Relaxed surfaces of CaAl2O4 (Pnma)

Miller indices refer to the conventional cell with roughly a = 8.9 Å, b = 2.9 Å, c = 10.3 Å. A slab's termination, or an adsorbate's site, needn't be the most stable one. Unless it was free, the lattice is the bulk crystal's, which may come from another functional.

A (111) slab (32 Al, 16 Ca and 64 O atoms), relaxed in r2SCAN+rVV10:
112
Lattice="9.3263 0 0 0.8767 10.6398 0 0 0 25.5007" pbc="T T F"
O 6.937 10.017 6.617
Ca 7.125 2.864 7.008
O 5.056 7.691 6.988
Ca 1.909 3.702 7.406
Al 5.493 9.348 7.353
Ca 1.856 9.745 7.395
O 9.073 3.55 7.483
O 3.674 5.053 7.459
O 4.074 10.356 7.509
O 2.142 7.545 7.581
Al 3.731 6.793 7.761
O 8.704 6.218 7.979
Al 7.83 10.163 8.098
O 6.186 4.336 8.23
O 7.563 1.164 8.293
Ca 6.605 6.576 8.344
O 3.535 2.508 8.57
Al 0.876 6.847 8.586
O 9.268 9.284 8.607
O 1.215 0.965 8.714
Al 4.532 4.048 8.697
Al 3.003 0.816 8.893
Al 8.942 4.611 8.955
O 6.418 9.395 9.017
O 1.369 5.171 9.237
Al 8.969 1.485 9.353
O 4.299 6.968 9.411
O 9.115 3.084 10.055
O 0.888 7.614 10.189
O 4.312 10.41 10.313
O 4.148 4.516 10.359
O 8.401 5.472 10.516
Al 9.281 9.183 10.474
O 8.465 0.415 10.687
Ca 2.205 3.332 10.771
Al 5.924 9.33 10.796
Al 4.195 6.225 11.019
Ca 2.886 8.736 10.993
O 6.624 3.467 11.179
O 7.712 8.788 11.23
Al 0.802 6.146 11.325
O 4.292 2.061 11.382
Al 8.325 3.837 11.591
O 5.074 7.926 11.555
Ca 6.522 1.314 11.659
O 1.613 1.235 11.81
O 2.612 6.489 11.811
Al 4.991 3.676 11.858
Ca 7.05 6.531 11.908
Al 3.369 0.685 12.082
O 0.902 9.31 12.109
O 0.704 4.505 12.184
Al 9.326 0.522 12.399
O 5.086 5.454 12.444
O 5.814 10.298 12.368
O 8.535 2.287 12.737
O 9.241 6.96 12.763
O 3.363 3.793 13.057
Al 8.45 8.725 13.102
O 3.512 9.589 13.133
O 7.745 4.742 13.317
Al 5.081 8.562 13.419
O 8.425 10.577 13.392
Ca 1.399 2.717 13.593
Al 3.459 5.572 13.643
O 5.838 2.759 13.69
O 6.836 8.012 13.691
Ca 1.928 7.933 13.842
O 3.376 1.322 13.946
Al 9.451 5.41 13.91
O 4.158 7.186 14.119
Al 7.647 3.101 14.176
O 0.738 0.459 14.271
O 1.825 5.781 14.321
Ca 5.564 0.511 14.508
Al 4.255 3.022 14.482
Ca 6.245 5.916 14.73
Al 3.402 10.557 14.705
O 9.311 8.832 14.814
Al 8.495 0.064 15.027
O 9.375 3.776 14.985
O 4.301 4.731 15.142
O 5.014 9.477 15.188
O 7.562 1.633 15.312
O 8.66 6.163 15.445
O 4.15 2.28 16.09
Al 8.806 7.762 16.148
O 7.081 4.077 16.264
Al 8.834 4.636 16.546
O 2.908 10.492 16.484
Al 5.446 8.431 16.608
Al 3.918 5.199 16.804
O 7.235 8.282 16.787
Al 7.574 2.4 16.915
O 4.915 6.739 16.931
O 9.384 10.603 16.894
Ca 1.845 2.671 17.157
O 0.886 8.083 17.207
O 2.264 4.911 17.27
Al 1.496 9.724 17.403
O 9.072 3.03 17.521
Al 4.719 2.454 17.74
O 6.307 1.702 17.92
O 4.776 4.194 18.042
O 8.702 5.697 18.018
O 5.252 9.531 17.992
Ca 6.541 5.546 18.095
Ca 7.47 10.142 18.106
Al 3.833 10.539 18.148
O 3.394 1.556 18.513
Ca 1.325 6.383 18.492
O 2.389 9.87 18.884

A (110) slab (32 Al, 16 Ca and 64 O atoms), relaxed in r2SCAN+rVV10:
112
Lattice="9.3263 0 0 0 10.2857 0 0 0 26.5305" pbc="T T F"
O 9.02 0.49 7.591
O 4.551 10.232 7.565
O 0.732 7.644 7.743
Al 9.064 9.073 7.976
Ca 7.601 2.127 8.087
Ca 2.649 8.9 8.136
Al 5.77 9.192 8.301
O 7.438 8.609 8.447
O 2.347 1.265 8.546
O 4.894 7.646 8.476
O 4.115 4.573 8.828
O 8.683 5.372 8.756
Al 4.01 0.867 9.08
O 0.058 2.793 9.124
Al 0.663 1.052 9.25
Al 4.062 6.266 9.175
Al 0.675 6.478 9.239
Ca 2.25 3.433 9.398
Ca 7.022 6.525 9.454
O 0.718 9.488 9.49
O 5.774 0.053 9.669
O 6.672 3.559 9.728
O 2.479 6.867 9.652
Al 8.528 4.097 10.154
O 4.226 2.205 10.333
O 3.468 9.922 10.315
O 8.383 0.706 10.373
Al 4.975 4.007 10.441
O 9.168 7.418 10.593
Al 8.501 9.174 10.622
O 0.799 4.989 10.728
O 5.035 6.005 10.675
Ca 6.511 1.686 11.132
Al 5.126 9.342 11.067
O 1.507 1.517 11.172
Ca 1.922 8.659 11.266
O 6.876 8.719 11.422
O 7.716 5.362 11.481
O 3.404 4.42 11.579
Al 3.233 1.057 11.755
O 8.507 2.922 11.804
Al 3.517 6.265 11.87
Al 9.198 1.159 12.047
Al 0.023 6.181 12.036
O 4.219 8.062 12.016
O 9.297 9.554 12.229
O 4.913 0.283 12.324
Ca 1.426 3.564 12.406
O 5.756 3.577 12.409
Ca 6.237 6.759 12.519
O 1.868 6.715 12.639
Al 7.581 4.095 12.89
O 2.582 10.073 13.043
O 7.526 0.733 13.056
O 3.34 2.236 13.195
Al 7.663 9.135 13.244
Al 4.134 3.992 13.286
O 8.458 7.379 13.336
O 9.216 4.93 13.488
O 4.272 5.875 13.474
Al 4.217 9.238 13.64
O 0.604 1.572 13.891
Ca 5.56 1.616 14.011
Ca 1.045 8.707 14.125
O 6.042 8.72 14.122
O 6.884 5.426 14.206
O 2.5 4.411 14.301
Al 2.448 1.038 14.494
O 7.579 2.919 14.515
Al 2.6 6.302 14.484
Al 8.281 1.122 14.661
O 3.291 8.065 14.727
Al 8.565 6.2 14.775
O 4.082 0.219 15.049
O 8.394 9.563 14.951
O 4.921 3.576 15.109
Ca 0.549 3.516 15.265
O 0.965 6.66 15.359
Ca 5.286 6.829 15.399
Al 6.672 4.199 15.463
O 1.672 10.132 15.803
O 6.762 0.862 15.855
O 2.629 2.275 15.937
Al 3.297 4.031 15.908
Al 6.823 9.15 16.089
O 8.329 4.779 16.215
O 3.414 5.849 16.158
O 7.572 7.348 16.198
Al 3.27 9.24 16.376
O 5.126 8.702 16.803
O 9.318 1.724 16.878
O 6.024 5.195 16.861
O 1.753 4.345 17.041
Ca 4.776 1.382 17.077
Ca 0.221 8.576 17.133
Al 1.796 1.335 17.291
Al 1.809 6.195 17.281
Al 7.736 1.123 17.356
O 2.413 7.935 17.407
Al 7.787 6.01 17.451
O 7.682 9.716 17.703
O 3.114 0.229 17.775
O 0.124 6.408 17.985
O 6.904 2.504 18.054
O 4.359 3.467 18.084
Al 6.028 4.049 18.229
Ca 9.148 3.757 18.395
Ca 4.197 7.27 18.443
Al 2.734 3.93 18.555
O 1.739 2.501 18.788
O 2.778 5.632 18.94
O 7.246 5.09 18.965

A (011) slab (32 Al, 16 Ca and 64 O atoms), relaxed in r2SCAN+rVV10:
112
Lattice="8.8771 0 0 0 10.6758 0 0 0 25.508" pbc="T T F"
O 6.545 4.64 7.607
O 6.771 9.978 7.607
O 0.502 0.242 7.679
O 3.936 5.58 7.679
O 3.635 0.569 7.786
O 0.038 3.296 7.832
O 0.803 5.906 7.786
O 4.4 8.634 7.832
Ca 6.491 2.342 7.904
Al 8.241 4.928 7.917
Ca 6.824 7.679 7.904
Al 5.075 10.266 7.917
Ca 2.329 4.288 8.317
Ca 2.11 9.626 8.317
Al 0.561 1.763 8.45
Al 3.877 7.101 8.45
O 4.455 3.039 8.57
O 8.861 8.377 8.57
Al 5.135 4.742 8.885
Al 8.18 10.08 8.885
O 5.485 0.587 9.42
Al 3.791 1.536 9.423
O 7.831 5.925 9.42
Al 0.648 6.874 9.423
O 8.091 1.318 9.535
O 5.224 6.656 9.535
O 1.882 2.067 9.613
O 2.556 7.405 9.613
O 6.308 4.014 10.349
O 7.008 9.352 10.349
O 3.79 4.84 10.438
O 0.648 10.178 10.438
O 0.964 5.271 10.565
O 3.475 10.609 10.565
Al 8.063 4.57 10.671
Al 5.253 9.908 10.671
Al 0.496 1.238 11.064
Ca 6.565 1.792 11.109
Al 3.942 6.576 11.064
Ca 6.751 7.13 11.109
O 4.224 2.307 11.242
O 0.215 7.645 11.242
O 8.629 3.004 11.471
Ca 2.171 3.598 11.466
O 4.687 8.342 11.471
Ca 2.268 8.936 11.466
Al 4.972 4.057 11.721
Al 8.343 9.395 11.721
O 5.469 0.047 12.239
O 7.846 5.385 12.239
O 8.17 0.523 12.305
Al 3.691 0.846 12.263
O 5.146 5.861 12.305
Al 0.747 6.184 12.263
O 1.807 1.326 12.437
O 2.631 6.664 12.437
O 6.246 3.246 13.071
O 7.07 8.584 13.071
Al 8.13 3.726 13.245
O 3.731 4.049 13.203
Al 5.186 9.063 13.245
O 0.708 9.387 13.203
O 1.031 4.525 13.269
O 3.408 9.863 13.269
Al 0.534 0.515 13.787
Al 3.905 5.853 13.787
Ca 6.609 0.974 14.042
O 4.19 1.568 14.037
Ca 6.707 6.312 14.042
O 0.248 6.906 14.037
O 8.662 2.265 14.266
O 4.653 7.603 14.266
Ca 2.126 2.78 14.399
Al 4.935 3.334 14.444
Ca 2.312 8.118 14.399
Al 8.381 8.672 14.444
Al 3.624 0.002 14.837
Al 0.814 5.339 14.837
O 7.913 4.639 14.943
O 5.402 9.976 14.943
O 5.087 5.07 15.07
O 8.229 10.408 15.07
O 1.869 0.558 15.159
O 2.569 5.896 15.159
O 6.321 2.505 15.895
O 6.995 7.843 15.895
O 3.653 3.254 15.973
O 0.786 8.592 15.973
Al 8.229 3.036 16.085
O 1.046 3.985 16.088
Al 5.087 8.374 16.085
O 3.392 9.323 16.088
Al 3.742 5.168 16.623
Al 0.697 10.506 16.623
O 0.016 1.533 16.938
O 4.422 6.871 16.938
Al 5 2.809 17.058
Al 8.316 8.147 17.058
Ca 6.768 0.284 17.191
Ca 6.548 5.622 17.191
Ca 2.053 2.23 17.604
Al 0.636 4.982 17.591
Ca 2.386 7.568 17.604
Al 3.802 10.32 17.591
O 4.477 1.276 17.676
O 8.074 4.003 17.722
O 8.839 6.614 17.676
O 5.242 9.341 17.722
O 4.941 4.33 17.829
O 8.375 9.667 17.829
O 2.332 5.27 17.901
O 2.106 10.608 17.901

A (101) slab (16 Al, 8 Ca and 32 O atoms), relaxed in r2SCAN+rVV10:
56
Lattice="2.8595 0 0 0 13.5867 0 0 0 29.1335" pbc="T T F"
O 2.145 11.834 7.717
O 2.145 8.343 7.933
Ca 0.715 10.027 8.203
Al 0.715 12.923 8.275
O 2.145 0.571 8.611
Al 2.145 7.331 9.244
O 2.145 5.51 9.458
Al 0.715 4.384 9.987
O 0.715 12.447 10.067
Ca 0.715 1.218 10.275
O 2.145 3.172 10.266
O 2.145 10.044 10.322
O 0.715 7.635 10.382
Al 2.145 11.89 11.059
Al 0.715 9.429 11.385
O 0.715 4.706 11.783
Ca 2.145 6.502 11.922
O 0.715 11.131 12.169
O 2.145 13.557 12.167
Al 2.145 3.511 12.391
O 2.145 8.832 12.55
O 0.715 2.363 12.684
Al 0.715 0.454 13.329
O 0.715 6.905 13.59
Ca 2.145 10.913 13.92
O 2.145 4.422 14.142
Al 2.145 8.047 14.266
O 2.145 1.021 14.546
O 0.715 12.566 14.588
Al 0.715 5.54 14.867
O 0.715 9.165 14.991
Ca 0.715 2.674 15.214
O 2.145 6.682 15.544
Al 2.145 13.133 15.805
O 2.145 11.223 16.45
O 0.715 4.755 16.584
Al 0.715 10.076 16.742
O 0.715 0.03 16.967
O 2.145 2.455 16.965
Ca 0.715 7.085 17.211
O 2.145 8.881 17.35
Al 2.145 4.157 17.749
Al 0.715 1.697 18.075
O 0.715 3.542 18.812
O 2.145 5.952 18.751
O 0.715 10.415 18.868
Ca 2.145 12.368 18.858
O 2.145 1.139 19.067
Al 2.145 9.203 19.147
O 0.715 8.076 19.676
Al 0.715 6.256 19.889
O 0.715 13.015 20.522
Al 2.145 0.664 20.859
Ca 2.145 3.56 20.93
O 0.715 5.243 21.201
O 0.715 1.753 21.416

A (001) slab (8 Al, 4 Ca and 16 O atoms), relaxed in r2SCAN+rVV10 with the first 12 atoms held:
28
Lattice="2.8595 0 0 0 8.8771 0 0 0 24.5988" pbc="T T F"
O 2.145 5.128 10.468
Al 2.145 0.724 10.785
Al 0.715 3.89 10.869
O 2.145 2.632 11.306
Ca 0.715 6.728 11.332
O 0.715 0.231 11.946
O 0.715 4.669 12.653
Ca 0.715 2.289 13.267
O 2.145 7.071 13.293
Al 0.715 8.329 13.73
Al 2.145 5.163 13.814
O 2.145 0.689 14.131
O 2.145 8.802 7.604
Ca 2.145 2.048 8.158
O 0.715 6.305 8.259
Al 0.715 8.173 8.541
O 0.715 3.865 8.653
Al 2.145 5.26 8.651
O 0.715 1.136 9.587
O 2.145 7.893 9.975
O 2.145 3.454 14.624
O 0.715 5.575 15.012
Al 2.145 0.822 15.948
O 0.715 8.304 15.945
Al 0.715 3.734 16.057
O 0.715 1.866 16.34
Ca 2.145 6.487 16.44
O 2.145 4.364 16.995

A (001) slab (16 Al, 8 Ca and 32 O atoms), relaxed in r2SCAN+rVV10 with the first 34 atoms held:
56
Lattice="2.8595 0 0 0 8.8771 0 0 0 34.8845" pbc="T T F"
O 2.145 2.632 11.306
Ca 0.715 6.728 11.332
O 0.715 0.231 11.946
O 0.715 4.669 12.653
Ca 0.715 2.289 13.267
O 2.145 7.071 13.293
Al 0.715 8.329 13.73
Al 2.145 5.163 13.814
O 2.145 0.689 14.131
O 2.145 3.422 14.669
O 0.715 5.455 15.073
O 0.715 8.188 15.611
Al 0.715 3.714 15.928
Al 2.145 0.549 16.012
O 0.715 1.806 16.449
Ca 2.145 6.588 16.475
O 2.145 4.208 17.089
O 2.145 8.647 17.796
Ca 2.145 2.149 18.41
O 0.715 6.245 18.436
Al 2.145 4.987 18.872
Al 0.715 8.153 18.957
O 0.715 3.749 19.274
O 0.715 1.017 19.812
O 2.145 7.861 20.216
O 2.145 5.128 20.754
Al 2.145 0.724 21.071
Al 0.715 3.89 21.155
O 2.145 2.632 21.592
Ca 0.715 6.728 21.618
O 0.715 0.231 22.232
O 0.715 4.669 22.939
Ca 0.715 2.289 23.553
O 2.145 7.071 23.578
O 2.145 8.729 7.599
Ca 2.145 2.001 8.088
O 0.715 6.259 8.274
O 0.715 3.815 8.366
Al 2.145 5.15 8.54
Al 0.715 8.1 8.519
O 0.715 1.117 9.581
O 2.145 7.848 9.992
O 2.145 4.953 10.38
Al 2.145 0.672 10.76
Al 0.715 3.839 10.919
Al 0.715 8.278 23.966
Al 2.145 5.111 24.125
O 2.145 0.515 24.504
O 2.145 3.41 24.893
O 0.715 5.556 25.304
Al 2.145 0.711 26.345
Al 0.715 3.662 26.366
O 0.715 8.254 26.518
O 0.715 1.82 26.611
Ca 2.145 6.439 26.797
O 2.145 4.29 27.286

A (101) slab (24 Al, 12 Ca and 48 O atoms), relaxed in r2SCAN+rVV10 with the first 36 atoms held:
84
Lattice="2.8595 0 0 0 13.5867 0 0 0 35.8539" pbc="T T F"
Ca 2.145 10.877 13.882
O 2.145 4.418 14.23
Al 2.145 8.016 14.236
O 0.715 12.576 14.529
O 2.145 1.011 14.605
Al 0.715 5.571 14.897
O 0.715 9.168 14.903
Ca 0.715 2.71 15.252
O 2.145 6.683 15.572
Al 2.145 13.081 15.728
O 2.145 11.222 16.303
O 0.715 4.73 16.652
Al 0.715 10.02 16.688
O 2.145 2.389 17.025
O 0.715 13.572 16.965
Ca 0.715 7.075 17.348
O 2.145 8.876 17.289
Al 2.145 4.173 17.785
Al 0.715 1.626 18.069
Ca 2.145 12.312 18.506
O 0.715 10.51 18.565
O 0.715 3.411 18.828
O 2.145 5.814 18.888
O 2.145 1.07 19.202
Al 2.145 9.366 19.166
O 0.715 8.165 19.551
Al 0.715 6.306 20.126
O 0.715 12.704 20.282
Ca 2.145 3.09 20.602
Al 2.145 0.229 20.957
O 2.145 10.218 20.951
O 0.715 4.789 21.249
O 2.145 6.811 21.325
O 0.715 1.382 21.624
Al 0.715 11.371 21.618
Ca 0.715 8.51 21.972
O 2.145 11.827 7.706
O 2.145 8.317 7.902
Ca 0.715 10.009 8.177
Al 0.715 12.918 8.261
O 2.145 0.567 8.602
Al 2.145 7.305 9.215
O 2.145 5.482 9.471
Al 0.715 4.358 10.014
O 0.715 12.447 10.056
Ca 0.715 1.2 10.279
O 2.145 3.153 10.301
O 0.715 7.615 10.346
O 2.145 10.034 10.284
Al 2.145 11.878 11.038
Al 0.715 9.411 11.347
O 0.715 4.694 11.816
Ca 2.145 6.498 11.896
O 0.715 11.116 12.133
O 2.145 0.002 12.16
Al 2.145 3.514 12.442
O 2.145 8.795 12.496
O 0.715 2.374 12.747
Al 0.715 0.473 13.336
O 0.715 6.876 13.579
O 2.145 12.511 22.275
Al 2.145 5.327 22.518
O 2.145 3.426 23.107
Al 0.715 2.286 23.412
O 0.715 10.591 23.358
O 0.715 5.798 23.694
O 2.145 8.27 23.721
O 2.145 1.106 24.038
Ca 0.715 12.889 23.958
Al 2.145 9.976 24.507
Al 0.715 7.509 24.815
O 2.145 11.772 25.508
O 0.715 2.647 25.553
Ca 2.145 4.6 25.575
O 0.715 9.352 25.57
Al 2.145 1.442 25.84
O 2.145 6.939 25.798
O 0.715 0.318 26.383
Al 0.715 12.082 26.639
O 0.715 5.233 27.252
Al 2.145 6.469 27.592
Ca 2.145 9.377 27.677
O 0.715 11.069 27.952
O 0.715 7.56 28.148

A (110) slab (48 Al, 24 Ca and 96 O atoms), relaxed in r2SCAN+rVV10 with the first 66 atoms held:
168
Lattice="9.3263 0 0 0 10.2857 0 0 0 31.9741" pbc="T T F"
Al 7.541 4.086 13.043
O 2.6 10.084 12.954
O 7.574 0.74 13.054
Al 7.708 9.144 13.097
O 3.348 2.218 13.195
O 8.45 7.361 13.336
Al 4.089 4.002 13.433
O 4.223 5.883 13.477
Al 4.257 9.229 13.487
O 9.198 4.941 13.577
O 0.623 1.578 13.819
Ca 5.613 1.604 13.924
Ca 1.083 8.682 13.967
O 6.073 8.708 14.072
O 6.824 5.345 14.314
Al 2.439 1.057 14.404
O 2.473 4.403 14.415
Al 2.607 6.284 14.458
O 7.573 2.925 14.555
O 3.348 8.068 14.697
Al 8.314 1.141 14.794
Al 8.481 6.2 14.848
O 8.448 9.546 14.837
O 4.096 0.202 14.938
O 4.848 3.565 15.18
Ca 0.511 3.539 15.285
Ca 5.308 6.747 15.328
O 0.971 6.721 15.433
O 1.723 10.084 15.675
O 6.698 0.74 15.776
Al 6.664 4.086 15.765
Al 6.832 9.144 15.819
O 2.471 2.218 15.916
O 7.573 7.361 16.058
Al 3.213 4.002 16.155
O 3.346 5.883 16.198
Al 3.38 9.229 16.209
O 8.321 4.941 16.299
O 9.073 1.578 16.541
Ca 4.736 1.604 16.646
Ca 0.206 8.682 16.689
O 5.196 8.708 16.794
O 5.948 5.345 17.036
Al 1.563 1.057 17.126
O 1.596 4.403 17.137
Al 1.73 6.284 17.18
O 6.696 2.925 17.277
O 2.472 8.068 17.419
Al 7.437 1.141 17.516
Al 7.605 6.2 17.57
O 7.571 9.546 17.559
O 3.22 0.202 17.66
O 3.972 3.565 17.902
Ca 8.961 3.539 18.007
Ca 4.431 6.747 18.05
O 0.094 6.721 18.155
O 0.846 10.084 18.397
O 5.821 0.74 18.498
Al 5.787 4.086 18.487
Al 5.955 9.144 18.541
O 1.594 2.218 18.638
O 6.696 7.361 18.78
Al 2.336 4.002 18.877
O 2.47 5.883 18.92
Al 2.503 9.229 18.931
O 7.444 4.941 19.021
O 4.57 10.205 7.532
O 9.024 0.499 7.56
O 0.751 7.633 7.737
Al 9.097 9.083 7.939
Ca 7.625 2.153 8.1
Ca 2.679 8.894 8.104
Al 5.808 9.196 8.284
O 2.367 1.285 8.522
O 4.939 7.645 8.519
O 7.487 8.627 8.498
O 8.682 5.36 8.789
O 4.127 4.556 8.862
Al 4.027 0.874 9.042
O 0.07 2.809 9.142
Al 4.089 6.249 9.189
Al 0.676 6.467 9.247
Al 0.687 1.073 9.255
Ca 2.253 3.445 9.445
O 0.744 9.5 9.448
Ca 7.038 6.521 9.506
O 5.8 0.085 9.626
O 2.496 6.839 9.668
O 6.67 3.563 9.765
Al 8.519 4.087 10.219
O 3.492 9.892 10.242
O 8.396 0.72 10.347
O 4.221 2.185 10.349
Al 4.974 3.999 10.52
Al 8.504 9.18 10.529
O 9.178 7.417 10.584
O 5.033 5.983 10.707
O 0.788 4.993 10.78
Al 5.139 9.333 10.987
O 1.513 1.532 11.136
Ca 6.541 1.697 11.125
Ca 1.933 8.656 11.192
O 6.884 8.701 11.37
O 7.703 5.359 11.54
O 3.377 4.406 11.623
Al 3.246 1.089 11.707
O 8.493 2.945 11.839
Al 3.495 6.237 11.85
O 4.233 8.054 11.974
Al 9.196 1.175 12.067
Al 9.319 6.171 12.071
O 9.309 9.54 12.148
O 4.939 0.263 12.258
O 5.717 3.581 12.45
Ca 1.406 3.561 12.458
Ca 6.241 6.72 12.545
O 1.864 6.725 12.665
O 8.181 1.582 19.309
Ca 3.803 1.577 19.429
O 4.327 8.723 19.525
Ca 8.638 8.704 19.517
O 5.105 5.406 19.716
O 0.735 4.397 19.826
Al 0.725 1.028 19.904
Al 0.848 6.318 19.907
O 5.812 2.912 20
Al 6.549 1.094 20.124
O 1.551 8.088 20.135
Al 6.798 6.232 20.268
O 2.341 0.216 20.434
O 6.667 9.549 20.351
O 3.16 3.558 20.604
Ca 8.111 3.513 20.782
O 8.531 6.675 20.838
Ca 3.503 6.84 20.849
Al 4.905 4.19 20.987
O 9.256 10.135 21.194
O 5.011 0.84 21.267
O 0.866 2.274 21.39
Al 1.54 4.037 21.445
Al 5.07 9.141 21.454
O 1.648 5.863 21.627
O 5.824 7.328 21.625
O 6.552 4.749 21.732
Al 1.525 9.23 21.755
O 3.374 8.706 22.209
O 7.548 1.697 22.306
O 4.245 5.228 22.348
Ca 3.006 1.378 22.468
O 9.3 4.357 22.526
Ca 7.791 8.588 22.529
Al 0.042 1.324 22.727
Al 0.031 6.215 22.719
Al 5.955 1.106 22.785
O 0.648 7.951 22.832
Al 6.017 6.017 22.933
O 5.917 9.699 23.112
O 1.362 0.218 23.185
O 5.105 2.502 23.455
O 2.557 3.484 23.476
O 7.677 6.428 23.452
Al 4.236 4.054 23.69
Ca 7.365 3.752 23.87
Ca 2.419 7.296 23.874
Al 0.947 3.94 24.035
O 9.293 2.49 24.237
O 5.474 5.062 24.442
O 1.02 5.641 24.414

A (011) slab (48 Al, 24 Ca and 96 O atoms), relaxed in r2SCAN+rVV10 with the first 60 atoms held:
168
Lattice="8.8771 0 0 0 10.6758 0 0 0 31.0181" pbc="T T F"
O 1.806 1.329 12.488
O 2.632 6.667 12.488
O 6.245 3.243 13.02
O 7.071 8.581 13.02
Al 8.153 3.745 13.16
O 3.749 4.05 13.245
Al 5.163 9.083 13.16
O 0.689 9.388 13.245
O 1.017 4.569 13.389
O 3.422 9.907 13.389
Al 0.549 0.525 13.748
Al 3.89 5.863 13.748
Ca 6.588 0.971 13.872
Ca 6.728 6.309 13.872
O 4.208 1.562 14.037
O 0.231 6.9 14.037
O 8.647 2.244 14.226
O 4.669 7.582 14.226
Ca 2.149 2.835 14.391
Ca 2.289 8.173 14.391
Al 4.987 3.281 14.515
Al 8.329 8.619 14.515
O 7.861 4.575 14.874
O 5.455 9.913 14.874
O 5.128 5.094 15.019
O 8.188 10.432 15.019
Al 3.714 0.061 15.103
Al 0.724 5.399 15.103
O 1.806 0.563 15.243
O 2.632 5.901 15.243
O 6.245 2.477 15.775
O 7.071 7.815 15.775
Al 8.153 2.979 15.915
Al 5.163 8.317 15.915
O 3.749 3.284 16
O 0.689 8.622 16
O 1.017 3.803 16.144
O 3.422 9.141 16.144
Al 3.89 5.097 16.503
Al 0.549 10.435 16.503
Ca 6.588 0.205 16.627
Ca 6.728 5.543 16.627
O 4.208 0.797 16.792
O 0.231 6.134 16.792
O 8.647 1.478 16.981
O 4.669 6.816 16.981
Ca 2.149 2.069 17.146
Ca 2.289 7.407 17.146
Al 4.987 2.515 17.27
Al 8.329 7.853 17.27
O 7.861 3.809 17.629
O 5.455 9.147 17.629
O 5.128 4.328 17.774
O 8.188 9.666 17.774
Al 0.724 4.633 17.858
Al 3.714 9.971 17.858
O 2.632 5.135 17.998
O 1.806 10.473 17.998
O 6.245 1.711 18.53
O 7.071 7.049 18.53
O 6.557 4.643 7.59
O 6.758 9.981 7.59
O 0.504 0.234 7.675
O 3.934 5.572 7.675
O 3.613 0.574 7.793
O 0.052 3.302 7.836
O 0.826 5.912 7.793
O 4.386 8.639 7.836
Ca 6.483 2.348 7.883
Al 8.257 4.936 7.896
Ca 6.832 7.686 7.883
Al 5.058 10.274 7.896
Al 0.564 1.759 8.438
Ca 2.331 4.294 8.366
Al 3.875 7.097 8.438
Ca 2.107 9.632 8.366
O 4.453 3.035 8.576
O 8.863 8.373 8.576
Al 5.142 4.739 8.88
Al 8.174 10.077 8.88
O 5.473 0.59 9.401
Al 3.779 1.534 9.446
O 7.843 5.928 9.401
Al 0.659 6.872 9.446
O 8.091 1.312 9.516
O 5.224 6.65 9.516
O 1.861 2.05 9.643
O 2.577 7.388 9.643
O 6.317 4.015 10.324
O 6.999 9.353 10.324
O 3.782 4.827 10.441
O 0.657 10.165 10.441
Al 8.085 4.573 10.628
O 0.98 5.267 10.572
Al 5.231 9.911 10.628
O 3.458 10.605 10.572
Al 0.521 1.233 11.042
Al 3.917 6.571 11.042
Ca 6.561 1.801 11.053
Ca 6.754 7.139 11.053
O 4.209 2.297 11.255
O 0.23 7.635 11.255
O 8.653 3.01 11.451
Ca 2.17 3.614 11.511
O 4.662 8.348 11.451
Ca 2.268 8.952 11.511
Al 4.975 4.039 11.736
Al 8.341 9.377 11.736
O 5.456 0.037 12.193
O 7.86 5.375 12.193
O 8.177 0.524 12.263
Al 3.69 0.843 12.346
O 5.138 5.862 12.263
Al 0.749 6.181 12.346
Al 8.128 2.197 18.672
Al 5.187 7.535 18.672
O 3.739 2.516 18.755
O 1.017 3.003 18.825
O 0.7 7.854 18.755
O 3.421 8.341 18.825
Al 3.902 4.339 19.282
Al 0.536 9.677 19.282
Ca 6.707 4.764 19.507
Ca 6.609 10.102 19.507
O 4.215 0.03 19.567
O 0.224 5.368 19.567
O 8.647 0.744 19.763
O 4.668 6.081 19.763
Ca 2.123 1.239 19.965
Al 4.96 1.807 19.976
Ca 2.316 6.577 19.965
Al 8.356 7.145 19.976
O 7.897 3.111 20.446
Al 0.792 3.805 20.39
O 5.419 8.449 20.446
Al 3.646 9.143 20.39
O 5.096 3.551 20.577
O 8.22 8.889 20.577
O 2.56 4.363 20.694
O 1.879 9.701 20.694
O 6.3 0.99 21.375
O 7.016 6.328 21.375
O 3.653 1.728 21.502
O 0.786 7.066 21.502
Al 8.218 1.506 21.572
O 1.034 2.45 21.617
Al 5.098 6.844 21.572
O 3.405 7.788 21.617
Al 3.735 3.639 22.138
Al 0.703 8.977 22.138
O 0.014 0.005 22.442
O 4.424 5.343 22.442
Al 5.003 1.282 22.58
Al 8.313 6.619 22.58
Ca 6.546 4.084 22.652
Ca 6.77 9.422 22.652
Ca 2.045 0.692 23.135
Al 0.62 3.442 23.122
Ca 2.394 6.03 23.135
Al 3.819 8.78 23.122
O 8.051 2.467 23.225
O 8.825 5.077 23.182
O 5.265 7.804 23.225
O 4.491 10.414 23.182
O 4.943 2.806 23.343
O 8.373 8.144 23.343
O 2.32 3.735 23.428
O 2.119 9.073 23.428
